Relaxed surfaces of C5Ti6Ru2 (R-3m)

Miller indices refer to the conventional cell with roughly a = 3.0 Å, c = 55.4 Å. A slab's termination, or an adsorbate's site, needn't be the most stable one. Unless it was free, the lattice is the bulk crystal's, which may come from another functional.

A (0 1 -1 11) slab (40 C, 16 Ru and 48 Ti atoms), relaxed in r2SCAN with the first 52 atoms held:
104
Lattice="6.0293 0 0 1.5073 20.9055 0 0 0 23.6923" pbc="T T F"
C 3.015 16.221 6.23
C 6.029 16.221 6.23
Ti 1.507 17.646 6.171
Ti 4.522 17.646 6.171
Ti 1.507 14.639 6.494
Ti 4.522 14.639 6.494
C 3.015 13.165 6.586
C 6.029 13.165 6.586
Ti 1.507 11.651 6.915
Ti 4.522 11.651 6.915
Ru 3.015 19.612 6.859
Ru 6.029 19.612 6.859
C 3.015 10.138 7.003
C 6.029 10.138 7.003
Ti 1.507 8.654 7.338
Ti 4.522 8.654 7.338
C 3.015 7.113 7.43
C 6.029 7.113 7.43
Ti 1.507 5.662 7.762
Ti 4.522 5.662 7.762
C 3.015 4.057 7.869
C 6.029 4.057 7.869
Ti 1.507 2.668 8.174
Ti 4.522 2.668 8.174
Ru 3.015 0.243 8.323
Ru 6.029 0.243 8.323
Ti 3.015 16.417 8.364
Ti 6.029 16.417 8.364
C 1.507 14.976 8.566
C 4.522 14.976 8.566
Ti 3.015 13.425 8.789
Ti 6.029 13.425 8.789
Ru 1.507 18.554 8.77
Ru 4.522 18.554 8.77
C 1.507 11.953 8.986
C 4.522 11.953 8.986
Ti 3.015 10.445 9.22
Ti 6.029 10.445 9.22
C 1.507 8.947 9.41
C 4.522 8.947 9.41
Ti 3.015 7.456 9.642
Ti 6.029 7.456 9.642
C 1.507 5.935 9.831
C 4.522 5.935 9.831
Ti 3.015 4.467 10.064
Ti 6.029 4.467 10.064
C 1.507 2.908 10.252
C 4.522 2.908 10.252
Ru 3.015 20.108 10.314
Ru 6.029 20.108 10.314
Ti 3.015 1.496 10.528
Ti 6.029 1.496 10.528
Ti 1.507 15.207 10.665
Ti 4.523 15.207 10.665
Ru 3.016 17.486 10.84
C 3.015 13.793 10.933
C 6.03 13.803 10.945
Ru 6.03 17.517 10.935
Ti 1.508 12.237 11.126
Ti 4.521 12.237 11.126
C 3.015 10.771 11.361
C 6.029 10.771 11.361
Ti 1.507 9.251 11.549
Ti 4.522 9.251 11.549
C 3.015 7.761 11.781
C 6.029 7.761 11.782
Ti 1.507 6.265 11.971
Ti 4.522 6.264 11.972
C 3.015 4.756 12.207
C 6.029 4.757 12.207
Ti 1.507 3.291 12.404
Ti 4.522 3.282 12.403
Ru 1.66 19.071 12.399
Ru 4.371 19.071 12.398
C 3.023 1.736 12.63
C 6.02 1.736 12.63
Ti 1.507 0.34 12.846
Ti 4.522 0.258 12.836
Ru 1.671 16.455 12.874
Ru 4.358 16.455 12.876
Ti 3.015 14.021 13.015
Ti 6.029 14.039 13.021
C 1.501 12.648 13.326
C 4.528 12.648 13.325
Ti 3.015 11.041 13.431
Ti 6.029 11.046 13.43
C 1.508 9.596 13.763
C 4.521 9.596 13.764
Ti 3.015 8.056 13.854
Ti 6.029 8.056 13.854
Ru 6.03 18.057 14.117
C 1.507 6.575 14.192
C 4.522 6.574 14.189
Ti 3.014 5.064 14.277
Ti 6.03 5.064 14.277
Ru 3.013 18.091 14.412
C 1.507 3.555 14.606
C 4.521 3.553 14.614
Ti 3.018 2.083 14.704
Ti 6.025 2.084 14.704
C 1.506 0.527 14.997
C 4.52 0.495 14.974
Ti 1.532 20 15.048
Ti 4.493 19.999 15.047
